Relaxed structures from a DFT study of the reaction SiH4(g) → SiH3* + H* (dissociative adsorption; SiH3 goes to the Ge atom and H to the Si atom) at the two atoms of one dimer (bare Si and bare Ge) on otherwise H-covered Si(001)-2×1

They can include metastable forms and reference structures, such as a clean host or a free molecule. Learned potentials proposed many of the starting structures, and made any amorphous part.

A slab (GeH50Si112), relaxed in r2SCAN+rVV10 with the first 64 atoms held:
163
Lattice="15.3748 0 0 0 15.3748 0 0 0 25" pbc="T T F"
H 1.922 0.789 6
H 5.766 0.789 6
H 9.609 0.789 6
H 13.453 0.789 6
H 1.922 3.055 6
H 5.766 3.055 6
H 9.609 3.055 6
H 13.453 3.055 6
H 1.922 4.633 6
H 5.766 4.633 6
H 9.609 4.633 6
H 13.453 4.633 6
H 1.922 6.899 6
H 5.766 6.899 6
H 9.609 6.899 6
H 13.453 6.899 6
H 1.922 8.476 6
H 5.766 8.476 6
H 9.609 8.476 6
H 13.453 8.476 6
H 1.922 10.742 6
H 5.766 10.742 6
H 9.609 10.742 6
H 13.453 10.742 6
H 1.922 12.32 6
H 5.766 12.32 6
H 9.609 12.32 6
H 13.453 12.32 6
H 1.922 14.586 6
H 5.766 14.586 6
H 9.609 14.586 6
H 13.453 14.586 6
Si 1.922 1.922 6.968
Si 5.766 1.922 6.968
Si 9.609 1.922 6.968
Si 13.453 1.922 6.968
Si 1.922 5.766 6.968
Si 5.766 5.766 6.968
Si 9.609 5.766 6.968
Si 13.453 5.766 6.968
Si 1.922 9.609 6.968
Si 5.766 9.609 6.968
Si 9.609 9.609 6.968
Si 13.453 9.609 6.968
Si 1.922 13.453 6.968
Si 5.766 13.453 6.968
Si 9.609 13.453 6.968
Si 13.453 13.453 6.968
Si 0 1.922 8.327
Si 3.844 1.922 8.327
Si 7.687 1.922 8.327
Si 11.531 1.922 8.327
Si 0 5.766 8.327
Si 3.844 5.766 8.327
Si 7.687 5.766 8.327
Si 11.531 5.766 8.327
Si 0 9.609 8.327
Si 3.844 9.609 8.327
Si 7.687 9.609 8.327
Si 11.531 9.609 8.327
Si 0 13.453 8.327
Si 3.844 13.453 8.327
Si 7.687 13.453 8.327
Si 11.531 13.453 8.327
Si 3.878 0 9.686
Si 7.656 0 9.684
Si 11.565 0 9.684
Si 15.343 0 9.683
Si 3.875 3.844 9.684
Si 7.654 3.843 9.683
Si 11.566 3.843 9.683
Si 15.338 3.845 9.686
Si 3.874 7.687 9.683
Si 7.661 7.687 9.684
Si 11.57 7.688 9.683
Si 15.339 7.687 9.685
Si 3.873 11.531 9.683
Si 7.653 11.531 9.683
Si 11.562 11.531 9.685
Si 15.336 11.53 9.685
Si 1.923 0.001 10.958
Si 1.92 3.845 10.958
Si 9.609 3.84 10.954
Si 1.92 7.688 10.958
Si 9.616 7.687 10.957
Si 1.918 11.532 10.957
Si 9.605 11.53 10.958
Si 9.61 15.373 10.958
Si 5.768 0 11.128
Si 13.456 0 11.123
Si 5.765 3.841 11.124
Si 13.45 3.85 11.131
Si 5.767 7.687 11.118
Si 13.455 7.687 11.132
Si 5.763 11.535 11.123
Si 13.448 11.525 11.131
Si 1.923 1.923 12.275
Si 9.615 1.92 12.272
Si 1.92 5.767 12.275
Si 9.656 5.763 12.27
Si 1.915 9.61 12.273
Si 9.648 9.606 12.279
Si 1.921 13.453 12.274
Si 9.613 13.451 12.274
Si 5.769 1.923 12.531
Si 13.454 1.922 12.523
Si 5.76 5.769 12.52
Si 13.433 5.769 12.539
Si 5.756 9.607 12.517
Si 13.43 9.606 12.539
Si 5.768 13.452 12.532
Si 13.453 13.453 12.523
Si 7.806 5.738 13.735
Si 7.792 9.637 13.746
Si 0.109 1.923 13.767
Si 3.736 1.923 13.768
Si 7.803 1.923 13.768
Si 11.428 1.923 13.766
Si 0.1 5.766 13.762
Si 3.733 5.768 13.772
Si 11.42 5.834 13.81
Si 11.417 9.54 13.813
Si 0.097 9.611 13.761
Si 3.73 9.613 13.767
Si 11.426 13.449 13.766
Si 0.108 13.454 13.766
Si 3.735 13.454 13.767
Si 7.802 13.45 13.771
Si 8.697 7.688 14.683
Si 0.717 0.001 14.986
Si 3.125 0.001 14.987
Si 8.414 0 14.989
Si 10.823 -0.001 14.983
Si 0.714 3.848 14.985
Si 3.123 3.844 14.987
Si 8.446 3.842 14.98
Si 10.853 3.862 14.969
Si 0.701 7.69 14.98
Si 3.106 7.692 14.98
Si 0.713 11.529 14.984
Si 3.121 11.534 14.986
Si 8.44 11.532 14.987
Si 10.848 11.511 14.972
Ge 11.045 7.686 15.395
H 5.945 6.341 16.322
H 0.183 0.001 16.381
H 3.661 0.001 16.381
H 7.878 0.002 16.383
H 11.355 0 16.378
H 0.184 3.846 16.381
H 3.661 3.848 16.382
H 11.36 3.837 16.375
H 7.889 3.869 16.368
H 0.178 7.689 16.379
H 3.621 7.701 16.383
H 7.903 7.801 16.355
H 0.181 11.53 16.38
H 3.659 11.529 16.38
H 7.887 11.505 16.375
H 11.357 11.537 16.377
Si 6.815 7.134 17.211
H 6.1 8.262 17.845
H 7.548 6.3 18.184
